Relaxed surfaces of SnTi3O8 (C2/m)

Miller indices refer to the conventional cell with roughly a = 15.1 Å, b = 3.0 Å, c = 17.0 Å, beta = 125.4°. A slab's termination, or an adsorbate's site, needn't be the most stable one. Unless it was free, the lattice is the bulk crystal's, which may come from another functional.

A (20-1) slab (32 O, 4 Sn and 12 Ti atoms), relaxed in r2SCAN:
48
Lattice="3.0391 0 0 1.5196 13.9347 0 0 0 28.3056" pbc="T T F"
O 3.039 1.711 7.283
O 3.039 8.255 7.584
Sn 1.52 2.465 8.262
Ti 1.52 7.959 8.545
O 1.52 6.009 8.597
O 3.039 11.811 8.764
O 3.039 3.773 8.902
Ti 3.039 5.497 9.74
O 1.52 9.535 9.695
Ti 1.52 11.485 9.714
O 1.52 1.469 10.038
O 3.039 7.445 10.07
O 1.52 13.062 10.874
O 1.52 5.076 10.96
Ti 3.039 9.003 11.218
O 3.039 10.966 11.236
Ti 3.039 1.045 11.257
O 3.039 2.819 12.051
O 1.52 8.679 12.169
O 1.52 0.551 12.382
Ti 3.039 12.525 12.39
Sn 1.52 4.021 12.734
O 1.52 12.238 13.347
O 3.039 5.07 13.598
O 1.52 3.144 14.708
O 1.52 9.911 14.959
Sn 3.039 4.193 15.571
O 3.039 7.663 15.923
Ti 3.039 9.623 15.916
O 1.52 13.469 16.136
O 1.52 5.395 16.255
Ti 1.52 7.169 17.049
O 3.039 11.183 17.069
Ti 3.039 13.146 17.088
O 3.039 3.138 17.345
O 1.52 9.087 17.432
O 1.52 0.769 18.236
O 3.039 6.745 18.268
Ti 1.52 2.717 18.565
Ti 1.52 10.664 18.592
O 1.52 12.613 18.611
O 1.52 4.44 19.403
O 3.039 10.337 19.542
O 3.039 2.205 19.708
Ti 3.039 0.255 19.76
Sn 3.039 5.749 20.044
O 3.039 13.893 20.721
O 1.52 6.503 21.022

A (40-1) slab (64 O, 8 Sn and 24 Ti atoms), relaxed in r2SCAN with the first 46 atoms held:
96
Lattice="3.0391 0 0 1.5196 30.4167 0 0 0 29.378" pbc="T T F"
Ti 1.52 10.814 11.721
O 3.039 25.94 11.669
O 3.039 29.683 11.909
Ti 1.52 14.524 11.964
O 3.039 4.27 12.091
O 1.52 8.935 12.239
O 1.52 12.625 12.439
Ti 1.52 18.293 12.543
Sn 1.52 5.505 12.664
O 1.52 16.339 12.678
O 1.52 20.196 12.949
O 3.039 6.828 13.057
O 3.039 10.686 13.327
Sn 3.039 21.519 13.341
Ti 3.039 8.731 13.462
O 3.039 14.399 13.566
O 3.039 18.089 13.766
O 1.52 22.755 13.914
Ti 3.039 12.5 14.041
O 3.039 27.758 14.096
O 1.52 1.084 14.336
Ti 3.039 16.21 14.284
O 1.52 4.904 14.637
O 1.52 8.599 14.741
O 1.52 12.42 15.042
Ti 1.52 27.71 15.094
Ti 3.039 1.004 15.337
O 1.52 16.162 15.282
O 3.039 21.166 15.464
O 1.52 25.832 15.612
O 1.52 29.521 15.812
Ti 3.039 4.773 15.916
Sn 1.52 22.402 16.037
O 3.039 2.818 16.051
O 3.039 6.676 16.321
O 3.039 23.724 16.429
Sn 1.52 7.998 16.714
O 3.039 27.582 16.7
Ti 3.039 25.627 16.835
O 1.52 0.879 16.939
O 1.52 4.569 17.139
O 3.039 9.234 17.287
Ti 3.039 29.397 17.414
O 1.52 14.238 17.469
Ti 1.52 2.69 17.657
O 1.52 17.981 17.709
O 1.52 24.39 7.326
O 1.52 28.072 7.571
O 3.039 1.45 7.853
Ti 3.039 24.337 8.332
O 1.52 18.019 8.547
Ti 3.039 28.008 8.58
Ti 1.52 1.265 8.877
O 3.039 22.465 8.856
O 3.039 26.135 9.066
O 1.52 3.405 9.228
Sn 3.039 18.999 9.311
O 3.039 29.837 9.262
O 1.52 20.386 9.672
O 1.52 24.215 9.941
Sn 3.039 4.387 10.053
Ti 1.52 22.285 10.096
O 1.52 27.932 10.18
O 3.039 1.242 10.368
O 1.52 5.728 10.484
O 3.039 10.839 10.719
Ti 1.52 26.061 10.668
Ti 1.52 29.842 10.901
O 3.039 14.561 10.96
O 3.039 18.397 11.274
O 3.039 22.13 11.377
O 1.52 21.79 18.001
O 1.52 25.524 18.104
O 1.52 29.36 18.418
Ti 3.039 14.078 18.477
O 3.039 2.665 18.659
Ti 3.039 17.859 18.71
O 1.52 7.776 18.894
O 3.039 12.262 19.01
O 3.039 15.989 19.198
Sn 3.039 9.117 19.325
Ti 3.039 21.635 19.282
O 3.039 19.705 19.437
O 3.039 23.534 19.706
O 1.52 14.083 20.116
Sn 1.52 24.922 20.067
O 1.52 10.099 20.15
O 1.52 17.786 20.312
Ti 1.52 12.239 20.501
O 1.52 21.456 20.522
Ti 1.52 15.912 20.798
O 3.039 25.902 20.831
Ti 1.52 19.584 21.046
O 3.039 12.054 21.525
O 3.039 15.848 21.807
O 3.039 19.531 22.052
